Relaxed structures from a DFT study of Y on Ge's site in Ge (Fd-3m); at the measured lattice

They can include metastable forms, forms that only their symmetry keeps from distorting, and reference structures, such as a clean host or a free molecule. Many lattices were held, and may come from another functional. Learned potentials proposed many of the starting structures, and made any amorphous part.

A supercell with the defect (215 Ge and 1 Y atoms, charge -1), relaxed in r2SCAN:
216
Lattice="-16.9712 0.0001 0 -0.0001 16.9732 0 0 0 -16.9735" pbc="T T T"
Ge -2.049 14.94 -16.361
Ge -16.325 0.651 -16.304
Ge -10.611 0.704 -16.265
Ge -7.791 3.541 -16.254
Ge -13.411 3.55 -16.261
Ge -16.261 6.362 -16.261
Ge -10.606 6.376 -16.265
Ge -4.956 6.377 -16.253
Ge -13.441 9.204 -16.267
Ge -7.786 9.195 -16.265
Ge -2.118 9.2 -16.267
Ge -16.272 12.044 -16.272
Ge -10.617 12.028 -16.268
Ge -4.959 12.005 -16.266
Ge -7.774 14.849 -16.263
Ge -13.456 14.857 -16.273
Ge -4.96 0.673 -16.216
Ge -2.082 3.546 -16.211
Ge -12.025 7.789 -14.854
Ge -0.705 7.784 -14.854
Ge -14.859 10.624 -14.862
Ge -9.198 10.614 -14.855
Ge -12.034 13.446 -14.862
Ge -0.735 13.479 -14.894
Ge -14.87 16.289 -14.874
Ge -9.193 16.266 -14.854
Ge -12.013 2.126 -14.844
Ge -6.373 2.125 -14.842
Ge -0.649 2.119 -14.829
Ge -14.844 4.95 -14.846
Ge -9.202 4.956 -14.843
Ge -3.537 4.96 -14.841
Ge -6.366 7.792 -14.842
Ge -3.535 10.609 -14.849
Ge -6.359 13.434 -14.849
Ge -3.519 16.208 -14.849
Ge -2.126 0.706 -13.456
Ge -2.117 12.047 -13.461
Ge -16.272 14.856 -13.457
Ge -13.45 0.707 -13.448
Ge -7.788 0.708 -13.429
Ge -10.607 3.538 -13.425
Ge -4.949 3.533 -13.43
Ge -16.259 3.552 -13.407
Ge -13.437 6.372 -13.437
Ge -7.78 6.367 -13.434
Ge -2.122 6.375 -13.43
Ge -16.266 9.204 -13.442
Ge -10.61 9.197 -13.437
Ge -4.95 9.198 -13.43
Ge -13.442 12.027 -13.442
Ge -7.785 12.025 -13.44
Ge -10.617 14.852 -13.443
Ge -4.958 14.852 -13.421
Ge -14.84 2.127 -12.014
Ge -9.192 2.126 -12.014
Ge -3.528 2.114 -12.026
Ge -12.021 4.957 -12.022
Ge -6.364 4.952 -12.022
Ge -0.707 4.965 -12.012
Ge -14.851 7.789 -12.027
Ge -9.193 7.783 -12.022
Ge -3.536 7.784 -12.018
Ge -12.024 10.614 -12.028
Ge -6.368 10.611 -12.026
Ge -0.713 10.627 -12.041
Ge -14.859 13.446 -12.037
Ge -9.198 13.44 -12.029
Ge -3.536 13.434 -12.024
Ge -12.033 16.272 -12.037
Ge -6.371 16.266 -12.017
Ge -0.709 16.272 -12.037
Ge -16.265 0.704 -10.612
Ge -10.621 0.707 -10.619
Ge -4.95 0.705 -10.608
Ge -13.424 3.537 -10.604
Ge -7.772 3.535 -10.599
Ge -2.122 3.535 -10.607
Ge -16.262 6.374 -10.605
Ge -10.605 6.364 -10.605
Ge -4.949 6.361 -10.604
Ge -13.435 9.195 -10.61
Ge -7.778 9.192 -10.607
Ge -2.118 9.208 -10.623
Ge -16.266 12.027 -10.617
Ge -10.609 12.023 -10.612
Ge -4.95 12.016 -10.613
Ge -13.441 14.852 -10.617
Ge -7.785 14.85 -10.61
Ge -2.119 14.852 -10.615
Ge -12.012 2.126 -9.191
Ge -6.357 2.119 -9.187
Ge -0.702 2.122 -9.196
Ge -3.534 4.946 -9.189
Ge -14.841 4.954 -9.201
Ge -9.188 4.95 -9.189
Ge -12.019 7.781 -9.195
Ge -6.362 7.777 -9.191
Ge -0.705 7.798 -9.213
Ge -14.85 10.612 -9.202
Ge -9.193 10.608 -9.197
Ge -3.537 10.603 -9.2
Ge -12.024 13.439 -9.202
Ge -6.366 13.428 -9.207
Ge -0.705 13.439 -9.198
Ge -14.85 16.266 -9.197
Ge -9.207 16.265 -9.213
Ge -3.534 16.26 -9.198
Ge -13.431 0.707 -7.785
Ge -7.802 0.704 -7.8
Ge -2.123 0.705 -7.784
Ge -16.255 3.54 -7.789
Ge -10.6 3.534 -7.769
Ge -4.939 3.524 -7.764
Ge -13.434 6.364 -7.778
Ge -7.772 6.357 -7.772
Ge -2.12 6.389 -7.804
Ge -16.262 9.19 -7.788
Ge -10.605 9.191 -7.779
Ge -4.949 9.19 -7.776
Ge -13.437 12.023 -7.786
Ge -7.78 12.02 -7.781
Ge -2.122 12.015 -7.79
Ge -16.261 14.847 -7.777
Ge -4.957 14.838 -7.792
Ge -10.606 14.85 -7.789
Ge -14.842 2.124 -6.371
Ge -9.186 2.118 -6.356
Ge -12.02 4.949 -6.363
Ge -6.356 4.941 -6.355
Ge -0.687 4.995 -6.41
Ge -14.841 7.787 -6.367
Ge -9.188 7.775 -6.365
Ge -3.534 7.775 -6.362
Ge -12.021 10.608 -6.371
Ge -6.365 10.607 -6.367
Ge -0.707 10.598 -6.379
Ge -14.844 13.431 -6.364
Ge -9.202 13.429 -6.369
Ge -3.538 13.425 -6.375
Ge -6.405 16.241 -6.41
Ge -12.011 16.265 -6.377
Ge -0.708 16.264 -6.368
Ge -3.525 2.105 -6.345
Ge -4.974 0.637 -4.975
Ge -16.217 0.664 -4.956
Ge -2.069 3.566 -4.98
Ge -16.256 6.374 -4.954
Ge -13.425 9.19 -4.951
Ge -16.259 11.994 -4.965
Ge -10.608 12.011 -4.951
Ge -13.415 14.847 -4.962
Ge -7.791 14.839 -4.955
Ge -2.083 14.795 -4.961
Ge -10.61 0.704 -4.947
Ge -13.432 3.53 -4.944
Ge -7.764 3.52 -4.935
Ge -10.6 6.355 -4.948
Ge -4.94 6.35 -4.939
Ge -7.773 9.185 -4.949
Ge -2.122 9.192 -4.95
Ge -4.95 12.015 -4.948
Ge -0.616 2.138 -3.554
Ge -12.028 2.111 -3.525
Ge -6.338 2.107 -3.522
Ge -9.186 4.941 -3.533
Ge -3.525 4.932 -3.521
Ge -14.843 4.956 -3.537
Ge -12.013 7.777 -3.54
Ge -6.357 7.773 -3.534
Ge -0.702 7.781 -3.537
Ge -14.84 10.601 -3.541
Ge -9.193 10.6 -3.541
Ge -3.528 10.611 -3.529
Ge -12.015 13.43 -3.54
Ge -6.373 13.427 -3.539
Ge -0.649 13.416 -3.533
Ge -14.841 16.199 -3.521
Ge -3.533 16.167 -3.539
Ge -9.193 16.261 -3.537
Ge -2.999 1.583 -2.996
Ge -13.459 0.703 -2.119
Ge -7.783 0.707 -2.121
Ge -16.217 3.54 -2.078
Ge -10.61 3.532 -2.119
Ge -4.979 3.565 -2.056
Ge -13.432 6.371 -2.121
Ge -7.804 6.387 -2.12
Ge -2.123 6.369 -2.12
Ge -16.266 9.198 -2.119
Ge -10.622 9.206 -2.121
Ge -4.95 9.192 -2.12
Ge -13.455 12.039 -2.12
Ge -7.788 12.014 -2.122
Ge -2.126 12.041 -2.122
Ge -4.959 14.801 -2.087
Ge -16.346 14.906 -2.061
Ge -10.612 14.851 -2.119
Y -1.231 16.886 -1.29
Ge -9.193 2.123 -0.703
Ge -12.01 4.963 -0.707
Ge -6.408 4.998 -0.683
Ge -0.707 4.954 -0.705
Ge -14.85 7.783 -0.707
Ge -9.209 7.8 -0.706
Ge -3.535 7.783 -0.701
Ge -12.036 10.626 -0.714
Ge -6.373 10.601 -0.708
Ge -0.71 10.623 -0.714
Ge -9.193 13.439 -0.707
Ge -3.521 13.431 -0.65
Ge -14.881 13.47 -0.734
Ge -12.03 16.27 -0.711
Ge -6.363 16.267 -0.709
Ge -14.834 2.109 -0.64
Ge -3.54 2.132 -0.61
